Relaxed surfaces of RbCsSn2O3 (R-3m)

Miller indices refer to the conventional cell with roughly a = 6.2 Å, c = 16.4 Å. A slab's termination, or an adsorbate's site, needn't be the most stable one. Unless it was free, the lattice is the bulk crystal's, which may come from another functional.

A (0001) slab (6 Cs, 18 O, 6 Rb and 12 Sn atoms), relaxed in r2SCAN:
42
Lattice="6.1405 0 0 0 10.6356 0 0 0 32.5263" pbc="T T F"
Cs 0 0.025 8.251
Sn 0 3.618 9.83
Sn 3.07 8.77 9.786
O 0 1.726 10.713
O 1.515 9.77 10.703
O 4.626 9.77 10.703
Rb 3.07 1.832 10.958
O 1.499 4.393 10.991
O 4.642 4.393 10.991
Rb 0 7.035 10.997
O 3.07 7.157 11.016
Sn 0 10.628 11.802
Sn 3.07 5.311 11.919
Cs 0 3.525 13.576
Cs 3.07 8.885 13.555
Sn 3.07 1.78 15.249
Sn 0 7.083 15.216
O 1.536 7.988 16.233
O 4.605 7.988 16.233
Rb 0 0 16.263
O 3.07 0 16.263
O 1.536 2.648 16.293
O 4.605 2.648 16.293
O 0 5.318 16.263
Rb 3.07 5.318 16.263
Sn 0 3.553 17.31
Sn 3.07 8.855 17.278
Cs 3.07 1.75 18.972
Cs 0 7.111 18.95
Sn 3.07 5.325 20.607
Sn 0 0.008 20.725
O 3.07 3.479 21.51
Rb 0 3.6 21.53
O 1.499 6.243 21.535
O 4.642 6.243 21.535
Rb 3.07 8.804 21.569
O 1.515 0.865 21.823
O 4.626 0.865 21.823
O 0 8.909 21.813
Sn 3.07 1.866 22.74
Sn 0 7.018 22.696
Cs 0 10.611 24.275

A (0001) slab (3 Cs, 9 O, 3 Rb and 6 Sn atoms), relaxed in r2SCAN with the first 7 atoms held:
21
Lattice="6.1405 0 0 -3.0702 5.3178 0 0 0 30.8678" pbc="T T F"
Sn 0 3.545 13.572
O 0 1.773 14.605
Rb 3.07 1.773 14.605
O -1.535 4.432 14.605
O 1.535 4.432 14.605
Sn 0 0 15.637
Cs 0 3.545 17.296
Sn 0 0 8.163
Rb 0 3.545 8.834
O 1.503 0.868 9.264
O 4.638 0.868 9.264
O 3.07 3.583 9.264
Sn 3.07 1.773 10.163
Cs 0 0 11.777
Sn 3.07 1.773 19.078
Rb 0 0 19.775
O 3.07 0.026 20.171
O 1.557 2.646 20.171
O 4.583 2.646 20.171
Sn 0 3.545 21.15
Cs 3.07 1.773 22.741

A (01-15) slab (8 Cs, 24 O, 8 Rb and 16 Sn atoms), relaxed in r2SCAN:
56
Lattice="6.1405 0 0 0 20.7384 0 0 0 27.4208" pbc="T T F"
Rb 0 20.534 8.151
O 3.07 0.241 8.508
Sn 0 9.119 9.09
Sn 0 17.205 9.111
Sn 3.07 6.8 9.171
Cs 3.07 2.823 9.4
Cs 0 13.41 9.597
O 1.482 18.482 9.679
O 4.659 18.482 9.679
O 1.482 8.008 9.776
O 4.658 8.008 9.776
Sn 3.07 19.776 10.063
O 3.07 5.807 10.949
O 0 16.072 10.88
Rb 3.07 16.373 10.993
Rb 0 5.92 11.197
Sn 0 2.216 11.845
Sn 3.07 12.603 11.931
O 1.533 3.515 12.264
O 4.607 3.515 12.264
Cs 3.07 8.793 12.335
O 1.511 13.874 12.258
O 4.63 13.874 12.258
Cs 0 19.056 12.295
Sn 3.07 4.774 12.714
Sn 0 15.205 12.716
Rb 3.07 1.102 13.467
O 0 1.267 13.664
O 3.07 11.659 13.756
Rb 0 11.824 13.954
Sn 0 8.152 14.707
Sn 3.07 18.46 14.705
Cs 0 4.133 15.086
Cs 3.07 14.609 15.126
O 1.537 9.411 15.156
O 4.603 9.411 15.156
O 1.559 19.79 15.163
O 4.581 19.79 15.163
Sn 0 0.323 15.489
Sn 3.07 10.71 15.576
Rb 3.07 7.006 16.224
Rb 0 17.291 16.427
O 0 7.119 16.471
O 3.07 17.592 16.541
Sn 0 13.888 17.358
O 1.588 4.918 17.645
O 4.552 4.918 17.645
O 1.589 15.182 17.742
O 4.552 15.182 17.742
Cs 3.07 20.255 17.824
Cs 0 10.103 18.021
Sn 0 6.126 18.249
Sn 3.07 3.807 18.33
Sn 3.07 16.46 18.309
O 0 12.685 18.913
Rb 3.07 13.13 19.27

A (10-17) slab (10 Cs, 30 O, 10 Rb and 20 Sn atoms), relaxed in r2SCAN with the first 24 atoms held:
70
Lattice="12.281 0 0 -3.0702 13.5252 0 0 0 26.9606" pbc="T T F"
Sn 0 1.731 11.606
Sn 6.14 1.731 11.606
O 1.535 6.207 12.422
O 4.605 6.207 12.422
O 7.676 6.207 12.422
O 10.746 6.207 12.422
Cs 0 12.97 12.422
Cs 6.14 12.97 12.422
Sn 3.07 10.684 13.238
Sn 9.211 10.684 13.238
Rb 0 8.647 13.48
O 3.07 8.647 13.48
Rb 6.14 8.647 13.48
O 9.211 8.647 13.48
Sn 3.07 6.609 13.722
Sn 9.211 6.609 13.722
Cs 0 4.323 14.538
Cs 6.14 4.323 14.538
O -1.535 11.086 14.538
O 1.535 11.086 14.538
O 4.605 11.086 14.538
O 7.676 11.086 14.538
Sn 3.07 2.037 15.354
Sn 9.211 2.037 15.354
Cs 0.038 3.168 8.3
Sn 6.315 10.57 8.792
Sn 3.134 1.048 8.979
Sn 9.219 1.013 9.003
O 4.477 10.187 9.118
Sn 0.256 10.522 9.221
O 0.099 12.524 9.195
Rb 3.195 12.586 9.179
O 6.378 12.511 9.331
Rb 9.411 12.331 9.667
O 10.783 1.515 10.239
Cs 3.164 8 10.205
O 1.51 1.376 10.253
Cs 9.285 8.046 10.334
O 4.566 1.346 10.381
O 7.754 1.278 10.413
O -1.147 10.167 10.486
Sn 0.01 5.797 11.141
Sn 6.151 5.752 11.119
O 0.057 3.763 11.389
Rb 9.17 3.702 11.542
O 6.172 3.762 11.54
Rb 3.118 3.687 11.569
O 3.092 0.008 15.417
Rb 0.05 0.069 15.405
Rb 6.096 0.078 15.402
O 9.269 0.003 15.578
Sn 0.008 11.542 15.837
Sn 6.152 11.496 15.825
O -1.113 7.1 16.445
O 1.486 2.421 16.568
O 4.675 2.486 16.562
Cs 9.355 9.247 16.626
O 7.715 2.264 16.718
O 10.719 2.394 16.708
Cs 3.097 9.291 16.746
Rb 9.404 4.956 17.294
O 6.369 4.782 17.66
Rb 3.202 4.713 17.77
O 0.1 4.755 17.768
Sn 0.252 6.755 17.754
O 4.475 7.124 17.808
Sn 0.065 2.708 17.982
Sn 6.148 2.75 17.962
Sn 6.311 6.736 18.146
Cs 9.242 0.599 18.663
